Relaxed structures from a DFT study of interstitial H in amorphous In-Ga-Zn oxide (In:Ga:Zn = 1:1:4)

They can include metastable forms and reference structures, such as a clean host or a free molecule. Learned potentials proposed many of the starting structures, and made any amorphous part.

A periodic cell (Ga12HIn12O84Zn48, charge +1), relaxed in HSE06:
157
Lattice="12.5053 0 0 0 12.5053 0 0 0 12.5053" pbc="T T T"
O 0.417 7.919 0.066
O 1.241 1.822 0.231
Zn 11.082 7.351 0.43
Zn 3.467 8.492 0.527
Ga 3.67 5.165 0.585
In 7.818 5.425 0.595
O 9.94 5.718 0.589
O 5.341 11.062 0.601
O 5.398 8.045 0.787
O 10.469 12.194 0.821
Zn 6.621 9.632 0.865
O 1.748 5.217 0.968
O 6.012 2.763 1.107
Ga 7.462 1.665 1.215
In 10.809 1.795 1.248
O 0.495 11.142 1.248
Zn 1.198 3.405 1.362
Zn 0.822 9.273 1.524
Zn 1.431 0.343 1.561
O 8.945 2.661 1.673
O 3.266 0.671 2.027
O 11.808 3.561 2.144
O 2.355 8.221 2.111
In 5.023 12.19 2.22
Zn 10.701 5.12 2.313
Zn 1.194 6.547 2.261
O 4.283 5.208 2.376
O 7.107 5.838 2.447
O 11.744 6.798 2.375
Zn 5.499 6.964 2.437
Zn 5.902 4.079 2.507
O 6.947 0.56 2.666
O 12.299 0.928 2.664
O 7.115 9.385 2.666
In 11.444 11.501 2.832
O 1.903 3.193 3.345
O 12.125 9.436 3.269
Zn 8.799 3.204 3.589
O 9.53 11.13 3.559
Zn 2.939 1.544 3.746
Ga 11.158 7.896 3.729
O 9.331 7.963 3.785
Ga 8.535 9.627 3.761
In 12.407 2.762 3.928
Zn 3.127 4.661 3.937
Zn 2.982 8 3.932
Zn 8.567 0.233 3.97
O 6.902 3.332 3.977
O 9.648 4.939 3.961
Zn 8.215 6.281 4.002
O 9.867 1.675 4.101
O 4.923 7.816 4.102
Zn 5.807 9.544 4.111
O 5.027 11.283 4.058
O 1.869 6.252 4.154
Zn 6.194 1.532 4.289
O 4.469 2.146 4.726
O 2.303 0.076 4.909
Zn 0.609 9.803 4.994
O 12.045 11.484 5.135
O 2.541 9.413 5.162
Zn 3.533 11.141 5.246
O 11.9 7.317 5.304
O 7.463 9.937 5.316
Zn 5.944 4.079 5.504
O 12.191 4.395 5.55
O 6.952 5.833 5.495
Ga 0.628 5.987 5.498
O 7.375 0.636 5.581
O 4.196 5.078 5.572
O 12.309 1.792 5.707
Ga 0.753 0.217 5.816
Zn 10.226 4.805 5.845
Zn 5.166 6.845 5.801
Zn 10.355 1.655 5.957
O 9.987 9.328 6.404
Zn 10.633 11.144 6.529
Zn 4.161 2.033 6.59
In 6.541 11.579 6.606
O 9.42 3.213 6.798
Ga 8.28 9.113 6.848
O 0.576 9.371 6.919
O 4.731 10.622 6.865
O 2.333 2.96 7.017
O 9.558 6.203 7.032
Zn 11.472 8.255 6.983
O 9.748 0.271 7.144
O 6.026 2.915 7.081
Zn 0.376 3.128 7.097
Zn 3.021 4.764 7.103
Ga 7.737 6.1 7.146
O 1.439 6.06 7.178
O 7.077 7.816 7.245
In 2.533 8.798 7.259
O 4.311 7.739 7.381
In 7.866 1.807 7.451
O 0.97 0.202 7.612
O 7.408 10.249 8.019
O 3.996 0.864 8.112
Zn 0.661 10.946 8.245
Zn 2.161 1.465 8.403
O 11.282 10.874 8.449
O 6.779 0.298 8.464
In 5.738 8.973 8.481
Zn 3.998 11.497 8.487
O 7.055 5.248 8.578
O 11.927 2.779 8.729
Zn 10.146 3.512 8.664
Zn 5.63 3.962 8.699
O 2.465 10.39 8.717
O 11.784 7.543 8.79
O 3.887 4.868 8.889
Ga 0.825 6.562 8.905
Zn 10.053 6.695 8.892
In 10.433 0.269 9.157
Zn 3.878 6.761 9.205
O 9.056 1.95 9.29
O 2.18 7.782 9.255
O 9.086 8.323 9.465
Zn 5.282 1.063 9.598
Zn 7.432 11.309 9.694
O 9.914 5.054 9.834
O 5.375 10.713 9.846
In 10.716 9.58 9.947
O 2.048 2.326 10.096
O 5.318 7.687 10.052
O 6.066 2.727 10.165
Zn 2.654 4.163 10.239
Zn 7.953 5.351 10.201
O 1.077 5.375 10.278
O 9.315 11.368 10.274
Zn 2.022 9.435 10.365
O 11.967 0.26 10.567
In 0.094 2.214 10.701
Zn 7.933 2.185 10.828
O 0.094 9.896 10.96
O 4.158 0.389 11.096
Ga 8.508 8.462 11.254
Ga 4.495 11.13 11.482
O 8.128 4.013 11.626
O 7.555 6.911 11.563
H 0.104 9.112 11.6
Zn 10.164 4.37 11.652
Ga 5.527 7.026 11.723
Zn 2.977 1.696 11.831
O 3.134 9.925 11.806
O 7.694 9.996 11.836
Zn 5.534 3.405 11.863
Zn 1.436 6.449 11.852
O 10.209 8.699 11.905
O 11.115 2.8 11.953
O 3.551 3.659 11.98
O 3.452 6.711 12.002
Zn 12.038 11.616 12.093
O 7.801 0.787 12.159
Zn 8.904 11.66 12.193
O 5.658 5.322 12.45

A periodic cell (Ga12HIn12O84Zn48, charge +1), relaxed in r2SCAN:
157
Lattice="12.5053 0 0 0 12.5053 0 0 0 12.5053" pbc="T T T"
O 0.489 7.792 0.068
O 1.288 1.801 0.278
Zn 11.128 7.319 0.379
Zn 3.49 8.466 0.512
Ga 3.688 5.158 0.59
In 7.825 5.436 0.605
O 9.947 5.677 0.556
O 5.281 11.039 0.619
O 5.419 8.027 0.782
O 10.495 12.132 0.787
Zn 6.606 9.627 0.852
O 1.768 5.199 0.986
O 5.979 2.741 1.11
Ga 7.451 1.659 1.196
O 0.511 11.11 1.225
In 10.789 1.736 1.316
Zn 0.89 9.263 1.27
Zn 1.225 3.402 1.423
Zn 1.455 0.297 1.597
O 8.933 2.654 1.667
O 11.814 3.504 2.121
O 2.379 8.276 2.104
O 3.256 0.578 2.166
Zn 1.176 6.625 2.203
Zn 10.721 5.082 2.287
O 11.714 6.779 2.303
In 5.073 12.14 2.288
O 4.269 5.217 2.392
O 7.052 5.851 2.443
Zn 5.885 4.07 2.515
Zn 5.436 6.965 2.455
O 7.002 0.549 2.665
O 12.325 0.856 2.7
O 7.034 9.665 2.681
In 11.489 11.409 2.823
O 12.079 9.36 3.3
O 1.908 3.2 3.364
Zn 8.8 3.207 3.591
O 9.204 7.991 3.64
Ga 11.038 7.84 3.651
O 9.589 11.152 3.651
Zn 2.939 1.574 3.813
Ga 8.495 9.691 3.762
Zn 3.04 4.745 3.937
O 9.601 4.951 3.889
Zn 8.626 0.271 3.993
In 12.388 2.733 3.963
O 6.915 3.331 3.966
Zn 8.166 6.285 3.985
Zn 2.947 8.113 3.959
O 9.953 1.717 4.078
O 4.902 7.875 4.104
O 1.835 6.39 4.158
Zn 5.773 9.594 4.18
O 5.116 11.409 4.232
Zn 6.209 1.521 4.265
O 4.516 2.224 4.705
Zn 0.62 9.658 4.963
O 2.421 0.281 5.238
O 11.394 6.89 5.186
O 2.579 9.599 5.18
O 7.456 9.939 5.346
O 12.231 11.376 5.276
O 12.266 4.421 5.409
Zn 3.568 11.266 5.353
Zn 5.871 4.056 5.461
O 4.165 5.129 5.542
O 6.921 5.82 5.482
O 7.412 0.671 5.567
Ga 0.606 6.226 5.551
Zn 10.347 4.993 5.718
O 12.354 1.788 5.805
Zn 5.16 6.873 5.796
Ga 0.789 0.2 6.041
Zn 10.398 1.681 5.965
O 0.707 8.202 6.342
O 9.981 9.28 6.34
Zn 4.153 1.933 6.544
Zn 10.703 11.079 6.511
In 6.557 11.6 6.605
O 9.47 3.255 6.752
Zn 0.522 3.371 6.926
Zn 11.284 8.001 6.863
Ga 8.284 9.103 6.881
O 2.427 2.938 7.017
O 4.755 10.59 6.954
O 9.771 0.232 7.069
O 6.01 2.908 7.059
Zn 3.077 4.757 7.097
Ga 7.718 6.079 7.133
O 9.549 6.184 7.093
O 7.054 7.803 7.24
In 2.479 8.853 7.247
O 1.26 5.663 7.264
In 7.876 1.853 7.408
O 4.258 7.731 7.361
O 0.872 0.316 7.855
O 7.421 10.255 8.037
O 4.004 0.823 8.12
Zn 2.207 1.549 8.422
In 5.696 9.005 8.442
O 11.335 10.787 8.364
O 6.834 0.318 8.468
Zn 3.89 11.46 8.522
Zn 10.103 3.593 8.577
O 7.077 5.192 8.574
Zn 5.629 3.921 8.689
O 2.307 10.388 8.679
O 12.107 3.295 8.768
O 11.753 7.542 8.768
O 3.908 4.863 8.901
Ga 0.797 6.53 8.86
Zn 9.999 6.678 8.959
In 10.328 0.147 9.101
Zn 0.573 11.392 9.095
H 12.454 4.091 9.224
Zn 3.883 6.765 9.177
O 2.15 7.733 9.224
O 9.144 1.974 9.251
O 9.093 8.338 9.422
Zn 5.307 1.006 9.592
Zn 7.402 11.28 9.729
O 9.935 5.025 9.871
In 10.891 9.425 9.901
O 5.352 10.736 9.86
O 5.314 7.699 10.03
O 2.04 2.346 10.141
O 6.085 2.685 10.151
Zn 2.69 4.173 10.25
O 1.013 5.295 10.238
Zn 7.944 5.338 10.21
O 9.291 11.317 10.278
O 11.988 0.244 10.44
Zn 1.9 9.307 10.419
O 0.176 10.176 10.732
Zn 7.971 2.156 10.784
In 0.152 2.133 10.873
O 4.132 0.378 11.089
Ga 8.534 8.483 11.216
O 7.574 6.916 11.535
Ga 4.449 11.111 11.492
O 8.098 3.983 11.623
Zn 10.138 4.29 11.678
Ga 5.546 7.02 11.695
Zn 5.589 3.402 11.844
Zn 1.451 6.359 11.811
O 3.108 9.87 11.773
O 7.687 9.988 11.837
Zn 3.04 1.712 11.867
O 11.04 2.679 11.944
O 10.254 8.663 11.859
O 3.581 3.65 11.977
O 3.461 6.684 11.972
Zn 11.997 11.504 12.044
O 7.809 0.777 12.135
Zn 8.903 11.637 12.184
O 5.67 5.314 12.439

A periodic cell (Ga12HIn12O84Zn48, charge +1), relaxed in HSE06:
157
Lattice="12.5053 0 0 0 12.5053 0 0 0 12.5053" pbc="T T T"
O 0.486 7.767 0.092
O 1.286 1.799 0.279
Zn 11.12 7.319 0.394
Zn 3.49 8.464 0.497
Ga 3.688 5.16 0.581
In 7.825 5.461 0.594
O 9.94 5.675 0.569
O 5.274 11.045 0.614
O 5.412 8.027 0.77
O 10.498 12.142 0.781
Zn 6.593 9.632 0.857
O 1.773 5.192 0.984
O 5.99 2.745 1.105
Ga 7.449 1.655 1.203
O 0.5 11.111 1.214
In 10.794 1.738 1.319
Zn 0.897 9.27 1.25
Zn 1.218 3.401 1.433
Zn 1.441 0.3 1.602
O 8.941 2.617 1.682
O 11.81 3.496 2.147
O 2.379 8.29 2.092
O 3.244 0.583 2.168
Zn 1.172 6.638 2.182
Zn 10.723 5.082 2.3
O 11.708 6.783 2.316
In 5.048 12.151 2.266
O 4.273 5.215 2.375
O 7.06 5.851 2.428
Zn 5.442 6.963 2.443
Zn 5.893 4.072 2.502
O 6.97 0.547 2.66
O 12.299 0.845 2.7
O 7.05 9.603 2.678
In 11.462 11.403 2.776
O 12.06 9.377 3.308
O 1.903 3.192 3.372
Zn 8.798 3.197 3.598
O 9.576 11.145 3.606
Ga 11.043 7.846 3.661
O 9.215 7.987 3.665
Zn 2.945 1.569 3.828
Ga 8.501 9.679 3.756
Zn 3.04 4.754 3.922
O 9.597 4.941 3.896
Zn 2.947 8.12 3.944
Zn 8.615 0.257 3.992
In 12.398 2.728 3.97
O 6.908 3.333 3.964
Zn 8.165 6.275 3.982
O 9.927 1.701 4.102
O 1.831 6.392 4.147
O 4.898 7.87 4.094
Zn 5.783 9.59 4.164
O 5.08 11.377 4.17
Zn 6.217 1.521 4.273
O 4.521 2.199 4.724
Zn 0.616 9.677 4.966
O 2.409 0.27 5.238
O 11.405 6.892 5.188
O 2.574 9.592 5.18
O 7.464 9.951 5.34
Zn 3.566 11.26 5.326
O 12.232 11.376 5.32
O 12.269 4.419 5.41
Zn 5.881 4.053 5.469
O 4.164 5.118 5.538
O 6.923 5.824 5.494
Ga 0.609 6.225 5.542
O 7.405 0.653 5.58
Zn 10.35 4.991 5.718
O 12.352 1.789 5.798
Zn 5.151 6.865 5.78
Zn 10.396 1.673 5.975
Ga 0.789 0.204 6.051
O 0.712 8.206 6.339
O 9.982 9.284 6.36
Zn 10.709 11.079 6.539
Zn 4.157 1.944 6.564
In 6.57 11.599 6.627
O 9.46 3.236 6.772
Zn 0.518 3.368 6.928
Zn 11.294 8.005 6.859
Ga 8.28 9.11 6.865
O 4.776 10.606 6.934
O 2.422 2.94 7.031
O 9.773 0.232 7.093
O 6.029 2.91 7.069
Zn 3.075 4.755 7.095
Ga 7.72 6.086 7.139
O 9.548 6.172 7.096
O 7.067 7.809 7.242
In 2.478 8.847 7.232
O 1.268 5.676 7.25
In 7.88 1.844 7.415
O 4.263 7.752 7.351
O 0.873 0.325 7.861
O 7.417 10.244 8.036
O 4.003 0.823 8.133
Zn 2.21 1.55 8.433
In 5.702 9 8.434
O 11.318 10.783 8.394
O 6.838 0.317 8.467
Zn 3.898 11.453 8.5
Zn 10.102 3.579 8.595
O 7.075 5.219 8.584
O 2.306 10.387 8.643
Zn 5.644 3.933 8.694
O 12.107 3.306 8.771
Ga 0.81 6.536 8.845
O 11.764 7.537 8.765
O 3.912 4.87 8.894
Zn 10.018 6.67 8.951
In 10.311 0.138 9.116
Zn 0.562 11.388 9.076
H 12.461 4.092 9.229
Zn 3.89 6.774 9.164
O 2.157 7.739 9.206
O 9.14 1.964 9.263
O 9.119 8.329 9.45
Zn 5.305 1.013 9.597
Zn 7.399 11.275 9.723
O 9.924 5.025 9.877
In 10.907 9.405 9.908
O 5.346 10.73 9.852
O 5.318 7.704 10.024
O 2.02 2.354 10.149
O 6.085 2.69 10.154
Zn 2.691 4.175 10.239
O 1.022 5.309 10.223
Zn 7.947 5.345 10.219
O 9.276 11.323 10.287
O 11.969 0.255 10.44
Zn 1.919 9.33 10.387
O 0.181 10.172 10.721
Zn 7.964 2.16 10.792
In 0.15 2.121 10.886
O 4.129 0.377 11.094
Ga 8.551 8.492 11.229
O 7.58 6.931 11.541
Ga 4.449 11.114 11.485
O 8.096 3.992 11.639
Zn 10.131 4.291 11.686
Ga 5.55 7.028 11.687
Zn 5.596 3.417 11.848
Zn 1.454 6.351 11.809
O 3.112 9.874 11.76
Zn 3.036 1.723 11.863
O 10.268 8.674 11.87
O 7.699 9.981 11.859
O 11.073 2.703 11.97
O 3.589 3.657 11.968
O 3.461 6.681 11.967
Zn 11.996 11.504 12.029
O 7.803 0.781 12.143
Zn 8.894 11.644 12.189
O 5.677 5.329 12.429

A periodic cell (Ga12HIn12O84Zn48, charge -1), relaxed in r2SCAN:
157
Lattice="12.5053 0 0 0 12.5053 0 0 0 12.5053" pbc="T T T"
O 1.073 1.966 0.22
Zn 11.102 7.377 0.449
Zn 3.62 8.486 0.501
O 5.129 10.846 0.52
Ga 3.654 5.209 0.579
O 9.821 5.703 0.639
In 7.671 5.231 0.666
Zn 1.143 9.463 0.713
O 10.534 12.132 0.705
O 5.505 8.01 0.781
Zn 6.633 9.675 0.817
O 1.749 5.328 1.021
O 6.324 3.07 1.081
In 10.836 1.756 1.197
O 0.575 11.213 1.16
Ga 7.405 1.58 1.278
Zn 1.11 3.548 1.409
Zn 1.346 0.484 1.58
O 3.196 0.886 1.82
O 8.959 2.344 1.894
O 2.375 8.458 2.017
O 11.715 3.552 2.097
In 4.766 12.101 2.059
Zn 10.657 5.137 2.341
Zn 1.199 6.827 2.273
O 11.683 6.831 2.298
O 4.241 5.216 2.369
O 6.536 0.546 2.549
O 7 5.782 2.513
Zn 5.412 6.903 2.454
O 7.206 9.83 2.592
O 12.23 0.89 2.675
Zn 5.684 3.891 2.705
In 11.562 11.387 2.763
O 1.775 3.281 3.323
O 12.01 9.395 3.377
O 4.406 10.696 3.529
Zn 3.054 1.814 3.627
Zn 3.24 8.989 3.638
Zn 8.796 3.154 3.708
Ga 11.005 7.877 3.666
O 9.175 8.099 3.692
O 9.697 11.318 3.73
H 4.447 2.685 3.767
Ga 8.584 9.869 3.766
Zn 2.934 4.833 3.881
O 9.514 4.973 3.925
In 12.272 2.764 3.988
Zn 8.143 6.373 3.965
O 4.93 7.927 4.034
O 6.87 3.168 4.099
O 1.722 6.341 4.131
Zn 5.929 9.622 4.057
Zn 6.348 1.294 4.343
O 10.197 2.022 4.449
O 2.369 0.371 4.736
Zn 9.334 0.327 4.832
Zn 0.626 9.639 4.958
O 11.342 6.904 5.184
O 12.309 11.423 5.22
Zn 3.669 11.477 5.206
O 2.54 9.797 5.281
O 7.441 10.117 5.292
O 5.048 0.42 5.513
Zn 5.987 4.156 5.522
O 12.173 4.432 5.484
O 4.193 5.075 5.469
O 6.915 5.906 5.51
Ga 0.562 6.207 5.537
O 7.692 0.737 5.735
Zn 5.038 6.894 5.681
O 0.069 1.856 5.849
Zn 10.281 5.047 5.759
Ga 0.946 0.244 5.861
O 0.7 8.16 6.325
Zn 10.723 2.05 6.401
O 9.993 9.37 6.363
Zn 10.918 11.08 6.54
Zn 4.285 1.835 6.626
In 6.437 11.81 6.747
Ga 8.261 9.279 6.825
O 2.605 2.883 6.941
O 9.415 3.412 6.922
Zn 11.25 8.002 6.864
O 10.053 0.312 7.008
Zn 0.609 3.447 7.028
O 4.757 10.504 6.981
O 5.973 2.95 7.064
Zn 3.15 4.738 7.067
O 9.524 6.31 7.105
Ga 7.696 6.212 7.166
O 7.082 7.942 7.227
In 2.49 8.823 7.191
O 1.276 5.565 7.257
O 4.248 7.666 7.322
In 7.886 1.972 7.503
O 1.289 0.091 7.647
O 7.42 10.378 8.038
O 4.038 0.809 8.292
Zn 2.227 1.569 8.408
In 5.663 9.068 8.388
O 11.405 10.807 8.398
Zn 3.774 11.455 8.423
O 6.868 0.406 8.603
O 12.027 2.937 8.613
O 7.055 5.269 8.585
Zn 10.22 3.624 8.733
Zn 5.64 3.946 8.739
O 2.31 10.271 8.721
O 11.788 7.516 8.76
O 3.913 4.862 8.907
Ga 0.776 6.406 8.871
Zn 10.015 6.732 8.969
Zn 0.647 11.423 9.044
In 10.397 0.21 9.095
Zn 3.899 6.769 9.161
O 2.131 7.637 9.181
O 9.154 1.978 9.296
O 9.119 8.386 9.464
Zn 5.283 0.97 9.761
O 5.27 10.764 9.842
Zn 7.421 11.273 9.79
O 9.968 5.111 9.926
O 5.302 7.762 10.007
In 10.879 9.492 9.961
O 2.077 2.338 10.132
O 6.072 2.699 10.188
Zn 7.973 5.366 10.218
O 12.125 0.323 10.341
Zn 2.705 4.158 10.266
O 1.036 5.253 10.305
Zn 1.824 9.184 10.344
O 9.372 11.359 10.274
In 0.078 2.361 10.632
Zn 7.978 2.152 10.834
O 0.18 10.202 10.767
Ga 8.525 8.466 11.242
O 4.088 0.39 11.258
Ga 4.304 11.069 11.417
O 7.577 6.898 11.547
O 8.148 3.978 11.582
Ga 5.598 7.046 11.654
O 7.665 10.03 11.737
O 10.94 2.697 11.82
Zn 10.15 4.395 11.75
Zn 1.444 6.386 11.816
O 2.911 9.848 11.796
Zn 5.519 3.404 11.86
O 10.216 8.702 11.926
Zn 2.9 1.706 11.986
O 3.547 3.645 12.041
O 3.462 6.74 11.964
Zn 12.047 11.66 11.968
O 7.752 0.755 12.169
Zn 8.924 11.662 12.171
O 5.619 5.338 12.354
O 0.456 7.834 12.487

A periodic cell (Ga12HIn12O84Zn48, charge -1), relaxed in HSE06:
157
Lattice="12.5053 0 0 0 12.5053 0 0 0 12.5053" pbc="T T T"
O 1.139 1.948 0.23
Zn 11.138 7.407 0.435
Zn 3.614 8.485 0.491
O 5.145 10.926 0.523
Ga 3.667 5.185 0.588
In 7.766 5.447 0.589
O 9.887 5.733 0.606
Zn 1.163 9.476 0.714
O 10.531 12.136 0.721
O 5.503 8.025 0.76
Zn 6.611 9.705 0.815
O 1.772 5.312 1.028
O 6.142 2.876 1.072
O 0.583 11.225 1.147
In 10.813 1.764 1.221
Ga 7.377 1.542 1.277
Zn 1.126 3.522 1.427
Zn 1.375 0.495 1.595
O 8.927 2.338 1.874
O 3.196 0.848 2.042
O 2.382 8.45 2.007
O 11.722 3.545 2.115
In 4.786 12.107 2.114
Zn 10.694 5.154 2.336
Zn 1.215 6.816 2.279
O 11.699 6.856 2.297
O 4.279 5.189 2.367
Zn 5.418 6.914 2.427
O 7.046 5.81 2.455
O 6.586 0.482 2.58
Zn 5.873 4.018 2.572
O 7.222 9.78 2.584
O 12.217 0.882 2.668
In 11.537 11.388 2.697
O 1.779 3.259 3.34
O 12.006 9.43 3.377
O 4.409 10.658 3.521
Zn 3.258 8.965 3.631
Zn 8.784 3.158 3.682
Ga 11.027 7.897 3.667
O 9.197 8.096 3.684
O 9.702 11.304 3.703
Zn 3.013 1.784 3.785
Ga 8.592 9.856 3.757
Zn 2.954 4.814 3.885
O 9.518 4.971 3.899
In 12.27 2.758 3.994
O 6.832 3.176 4.04
Zn 8.158 6.374 3.969
O 4.952 7.91 4.017
Zn 5.943 9.614 4.047
O 1.722 6.314 4.128
Zn 6.356 1.293 4.347
O 10.181 2.017 4.42
H 4.312 2.584 4.457
Zn 9.313 0.323 4.776
O 2.394 0.353 4.96
Zn 0.627 9.668 4.968
O 11.355 6.911 5.177
Zn 3.684 11.419 5.22
O 2.547 9.753 5.269
O 7.457 10.094 5.281
O 12.306 11.411 5.304
O 5.109 0.313 5.483
Zn 5.947 4.133 5.493
O 12.168 4.43 5.478
O 4.185 5.1 5.475
O 6.918 5.886 5.49
Ga 0.565 6.204 5.533
O 7.711 0.736 5.733
Zn 10.284 5.043 5.74
Zn 5.039 6.893 5.671
O 0.031 1.852 5.842
Ga 0.9 0.239 5.965
O 0.704 8.167 6.325
Zn 10.681 2.024 6.373
O 9.987 9.356 6.376
Zn 4.225 1.804 6.465
Zn 10.887 11.073 6.576
In 6.453 11.793 6.741
Ga 8.256 9.26 6.818
O 2.553 2.898 6.943
O 9.39 3.391 6.909
Zn 11.269 8.01 6.858
O 10.041 0.307 7.038
O 5.971 2.922 7.03
Zn 0.581 3.439 7.033
O 4.776 10.475 7.001
Zn 3.124 4.73 7.052
Ga 7.689 6.193 7.147
O 9.514 6.286 7.095
O 7.084 7.924 7.223
In 2.491 8.826 7.182
O 1.263 5.589 7.251
O 4.246 7.68 7.306
In 7.87 1.961 7.492
O 1.165 0.179 7.759
O 7.416 10.359 8.027
O 4.041 0.81 8.206
Zn 2.264 1.592 8.404
In 5.668 9.056 8.38
O 11.381 10.796 8.43
Zn 3.806 11.452 8.425
O 6.866 0.393 8.582
O 12.009 2.984 8.638
O 7.031 5.266 8.563
Zn 10.191 3.614 8.711
Zn 5.621 3.928 8.683
O 2.303 10.295 8.678
O 11.785 7.518 8.761
O 3.91 4.867 8.88
Ga 0.787 6.435 8.86
Zn 10.019 6.724 8.95
In 10.369 0.202 9.106
Zn 3.904 6.772 9.111
Zn 0.62 11.419 9.072
O 2.142 7.662 9.167
O 9.13 1.976 9.297
O 9.143 8.384 9.466
Zn 5.27 1.001 9.692
O 5.273 10.759 9.847
Zn 7.413 11.274 9.773
O 9.918 5.103 9.911
O 5.296 7.753 9.993
In 10.898 9.475 9.963
O 2.045 2.379 10.119
O 6.078 2.713 10.16
Zn 2.692 4.195 10.243
Zn 7.94 5.327 10.193
O 1.045 5.301 10.299
Zn 1.857 9.225 10.322
O 9.35 11.359 10.273
O 12.062 0.339 10.372
In 0.058 2.35 10.609
Zn 7.961 2.161 10.84
O 0.19 10.21 10.765
O 4.061 0.403 11.191
Ga 8.535 8.502 11.223
Ga 4.322 11.101 11.42
O 7.575 6.938 11.511
O 8.123 4.004 11.633
Ga 5.562 7.044 11.643
Zn 10.144 4.383 11.722
O 7.666 10.033 11.75
Zn 5.561 3.429 11.848
Zn 1.467 6.384 11.832
O 2.942 9.861 11.789
Zn 2.901 1.754 11.886
O 10.996 2.724 11.87
O 10.223 8.723 11.92
O 3.572 3.68 11.991
O 3.495 6.723 11.981
Zn 12.05 11.672 11.973
O 7.769 0.755 12.164
Zn 8.926 11.666 12.165
O 5.674 5.352 12.386
O 0.482 7.847 12.472

A periodic cell (Ga12HIn12O84Zn48, charge -1), relaxed in r2SCAN:
157
Lattice="12.5053 0 0 0 12.5053 0 0 0 12.5053" pbc="T T T"
O 0.476 7.836 0.158
O 1.268 1.861 0.289
Zn 11.095 7.41 0.357
Ga 3.673 5.188 0.547
Zn 3.534 8.512 0.491
O 5.319 11.022 0.511
In 7.869 5.314 0.608
O 9.975 5.749 0.564
Zn 6.723 9.682 0.721
O 5.473 8.056 0.755
O 1.773 5.237 0.947
O 5.976 2.756 1.089
Ga 7.508 1.755 1.208
O 0.475 11.205 1.161
O 10.257 12.492 1.308
Zn 1.194 3.467 1.388
Zn 0.838 9.339 1.439
Zn 1.419 0.392 1.608
In 10.761 1.994 1.556
O 8.833 2.983 1.683
O 3.285 0.658 2.01
Zn 1.16 6.695 2.076
O 2.406 8.352 2.067
In 5.069 12.165 2.142
O 11.871 3.663 2.309
O 4.311 5.246 2.338
Zn 10.711 5.202 2.33
O 7.118 5.853 2.434
O 11.704 6.887 2.353
Zn 5.505 6.972 2.392
Zn 5.897 4.09 2.49
O 6.973 0.611 2.633
O 7.142 9.663 2.582
O 12.452 0.992 2.832
In 11.434 11.613 2.918
O 12.125 9.535 3.241
O 2.022 3.21 3.326
Zn 2.965 1.495 3.744
Zn 8.744 3.318 3.657
O 9.287 8.027 3.728
Ga 11.128 7.996 3.689
Ga 8.505 9.701 3.804
Zn 8.548 0.268 3.911
Zn 3.136 4.742 3.874
Zn 2.996 8.051 3.878
O 9.581 11.163 3.854
O 9.861 1.741 3.972
O 6.851 3.331 3.982
O 9.639 5.022 3.972
O 1.871 6.321 3.984
Zn 8.198 6.347 4
O 4.959 11.301 4.004
In 0.093 2.835 4.073
O 4.954 7.847 4.056
Zn 5.801 9.593 4.057
Zn 6.14 1.514 4.27
O 4.445 2.174 4.749
O 2.336 0.117 5.023
Zn 0.588 9.845 5.013
O 11.879 7.372 5.246
O 2.504 9.383 5.17
O 12.062 11.554 5.165
O 7.4 9.892 5.347
Zn 3.52 11.097 5.277
Ga 0.667 6.078 5.362
O 7.344 0.643 5.531
Zn 5.874 4.077 5.491
O 12.242 4.484 5.453
O 4.175 5.116 5.524
O 6.92 5.839 5.457
Zn 10.297 4.871 5.83
Zn 5.166 6.892 5.789
Ga 0.77 0.229 5.946
Zn 10.363 1.683 5.85
O 12.334 1.847 5.876
O 9.943 9.319 6.373
Zn 10.547 11.168 6.446
Zn 4.102 1.984 6.595
O 9.486 3.252 6.74
In 6.588 11.587 6.666
O 4.767 10.627 6.821
Ga 8.265 9.074 6.93
O 0.485 9.386 6.915
O 9.664 0.336 7.032
O 5.989 2.889 7.048
Zn 2.995 4.773 7.039
O 9.53 6.237 6.983
O 1.625 6.315 6.957
Zn 11.417 8.236 6.971
O 2.268 2.972 7.076
Ga 7.711 6.082 7.116
In 2.355 8.509 7.231
Zn 0.293 3.234 7.32
O 7.028 7.786 7.277
In 7.862 1.808 7.404
O 4.286 7.691 7.37
O 1.055 0.047 7.728
O 3.949 0.832 8.116
H 12.448 4.763 8.082
O 7.399 10.226 8.092
Zn 0.632 10.785 8.41
O 11.18 11 8.351
Zn 3.815 11.446 8.365
O 6.803 0.286 8.489
Zn 2.112 1.454 8.451
O 7.077 5.136 8.519
In 5.617 9.015 8.454
Zn 10.176 3.484 8.629
Zn 5.587 3.91 8.673
O 11.826 7.445 8.705
O 2.521 10.115 8.661
Ga 0.706 6.218 8.785
Zn 10.088 6.672 8.845
O 11.749 2.297 8.856
O 3.844 4.799 8.858
In 10.485 0.385 9.062
O 8.992 2 9.235
Zn 3.86 6.696 9.222
O 2.075 7.5 9.296
O 9.168 8.337 9.336
Zn 5.276 0.945 9.584
O 9.958 5.022 9.787
O 5.235 10.76 9.766
In 10.72 9.693 9.945
Zn 7.409 11.158 9.875
O 5.321 7.631 10.007
O 5.994 2.678 10.143
Zn 7.968 5.308 10.14
O 1.958 2.257 10.155
Zn 2.621 4.092 10.229
Zn 1.956 9.166 10.348
O 9.322 11.453 10.33
O 1.022 5.219 10.353
O 0.229 10.103 10.446
Zn 7.862 2.195 10.75
In 0.032 2.154 10.902
O 11.574 0.291 10.982
O 4.128 0.392 11.121
Ga 8.491 8.392 11.094
O 7.339 9.743 11.416
Ga 4.4 11.094 11.417
O 7.616 6.807 11.493
O 8.154 3.987 11.556
Zn 10.197 4.399 11.617
Zn 1.459 6.47 11.736
Ga 5.614 7.025 11.688
Zn 5.524 3.401 11.834
O 3.03 9.898 11.764
Zn 0.028 11.389 11.832
Zn 2.999 1.702 11.888
O 10.152 8.739 11.851
O 3.551 3.655 11.962
O 3.476 6.735 11.975
Zn 9.572 12.285 12.044
O 7.947 0.9 12.163
O 11.156 2.918 12.183
O 5.675 5.309 12.428
